Relaxed structures: P-4m2 Si3Ge(112) [diamond structure (110)] on R-3m Sb2Te3(0001)

3 cells of Si3Ge(112) on 8 of Sb2Te3(0001), with [11-1] along [10-10]; the film is strained by +4.4% and −4.3% in the plane and −0.5% along its normal. The learned potential PET-MAD placed the film on the substrate, for up to three pairs of terminations. DFT then relaxed up to 6 Å on each side of the interface, with the rest of the substrate held and the rest of the film rigid, and the same atoms of each slab alone.

The strained slab of P-4m2 Si3Ge(112) [diamond structure (110)] alone (Ge36H12Si108), relaxed in r2SCAN+rVV10:
156
Lattice="0 7.4168 0 -17.1283 0 0 0 0 35.84" pbc="T T F"
Ge -13.216 0.145 6.565
Ge -7.506 0.145 6.566
Ge -1.799 0.142 6.568
Si -7.302 3.798 6.849
Si -1.602 3.796 6.838
Si -13.007 3.798 6.853
Si -11.966 5.75 7.425
Si -6.259 5.748 7.428
Si -0.553 5.743 7.428
Si -11.897 1.892 7.458
Si -6.19 1.895 7.461
Si -0.485 1.895 7.46
Si -14.279 0.125 8.798
Si -8.569 0.126 8.799
Si -2.86 0.126 8.803
Si -10.056 1.919 8.847
Si -14.402 3.795 8.754
Si -8.693 3.796 8.752
Si -2.979 3.796 8.754
Ge -15.785 5.71 8.812
Ge -10.074 5.711 8.808
Ge -4.366 5.71 8.812
Si -15.767 1.918 8.851
Si -4.348 1.921 8.851
Si -11.532 1.947 10.735
Si -5.824 1.947 10.738
Si -0.112 1.947 10.738
Ge -13.006 3.819 10.722
Ge -7.298 3.82 10.72
Ge -1.585 3.82 10.724
Si -12.962 0.1 10.752
Si -7.253 0.1 10.752
Si -1.541 0.1 10.755
Si -11.52 5.681 10.77
Si -5.812 5.681 10.773
Si -0.1 5.681 10.773
Si -14.367 0.086 12.66
Si -8.658 0.086 12.66
Si -2.948 0.086 12.66
Ge -15.824 1.958 12.682
Ge -10.115 1.958 12.682
Ge -4.405 1.958 12.682
Si -14.372 3.832 12.7
Si -8.662 3.832 12.7
Si -2.953 3.832 12.7
Si -15.822 5.67 12.678
Si -10.112 5.67 12.678
Si -4.403 5.67 12.678
Ge -12.969 0.112 14.61
Ge -7.26 0.112 14.61
Ge -1.551 0.112 14.61
Si -11.517 1.987 14.628
Si -5.808 1.987 14.628
Si -0.098 1.987 14.628
Si -12.967 3.824 14.607
Si -7.258 3.824 14.607
Si -1.548 3.824 14.607
Si -11.512 5.657 14.589
Si -5.803 5.657 14.589
Si -0.094 5.657 14.589
Si -15.822 1.979 16.535
Si -10.112 1.979 16.535
Si -4.403 1.979 16.535
Si -14.367 3.812 16.517
Si -8.658 3.812 16.517
Si -2.948 3.812 16.517
Ge -15.824 5.683 16.539
Ge -10.115 5.683 16.539
Ge -4.405 5.683 16.539
Si -14.372 0.141 16.557
Si -8.662 0.141 16.557
Si -2.953 0.141 16.557
Si -11.512 1.966 18.446
Si -5.803 1.966 18.446
Si -0.094 1.966 18.446
Si -12.967 0.133 18.464
Si -7.258 0.133 18.464
Si -1.548 0.133 18.464
Ge -12.969 3.838 18.467
Ge -7.26 3.838 18.467
Ge -1.551 3.838 18.467
Si -11.517 5.712 18.485
Si -5.808 5.712 18.485
Si -0.098 5.712 18.485
Si -14.367 0.121 20.374
Si -8.658 0.121 20.374
Si -2.948 0.121 20.374
Ge -15.824 1.992 20.396
Ge -10.115 1.992 20.396
Ge -4.405 1.992 20.396
Si -14.372 3.867 20.414
Si -8.662 3.867 20.414
Si -2.953 3.867 20.414
Si -15.822 5.704 20.392
Si -10.112 5.704 20.392
Si -4.403 5.704 20.392
Ge -12.969 0.147 22.324
Ge -7.26 0.147 22.324
Ge -1.551 0.147 22.324
Si -11.517 2.021 22.342
Si -5.808 2.021 22.342
Si -0.098 2.021 22.342
Si -12.967 3.859 22.321
Si -7.258 3.859 22.321
Si -1.548 3.859 22.321
Si -11.512 5.692 22.303
Si -5.803 5.692 22.303
Si -0.094 5.692 22.303
Si -15.824 2.004 24.239
Si -10.114 2.004 24.239
Si -4.405 2.004 24.239
Si -14.366 3.827 24.221
Si -8.656 3.827 24.221
Si -2.947 3.827 24.221
Ge -15.822 5.702 24.246
Ge -10.112 5.702 24.246
Ge -4.403 5.702 24.246
Si -14.379 0.17 24.262
Si -8.669 0.17 24.262
Si -2.96 0.17 24.262
Si -12.964 0.148 26.148
Si -7.255 0.148 26.148
Si -1.545 0.148 26.148
Si -11.514 1.973 26.142
Si -5.805 1.973 26.142
Si -0.096 1.973 26.142
Ge -12.971 3.846 26.173
Ge -7.262 3.846 26.173
Ge -1.552 3.846 26.173
Si -11.531 5.728 26.179
Si -5.822 5.728 26.179
Si -0.112 5.728 26.179
Si -14.363 0.114 28.032
Si -8.653 0.114 28.032
Si -2.944 0.114 28.032
Ge -15.797 1.974 28.047
Ge -10.088 1.974 28.047
Ge -4.378 1.974 28.047
Si -15.806 5.72 28.038
Si -10.096 5.72 28.038
Si -4.387 5.72 28.038
Si -14.421 3.87 28.068
Si -8.712 3.87 28.068
Si -3.002 3.87 28.068
H -13.546 0.112 29.284
H -7.837 0.112 29.284
H -2.127 0.112 29.284
H -16.659 1.937 29.322
H -10.95 1.937 29.322
H -5.24 1.937 29.322
H -13.587 3.87 29.307
H -7.878 3.87 29.307
H -2.168 3.87 29.307
H -16.612 5.756 29.297
H -10.902 5.756 29.297
H -5.193 5.756 29.297
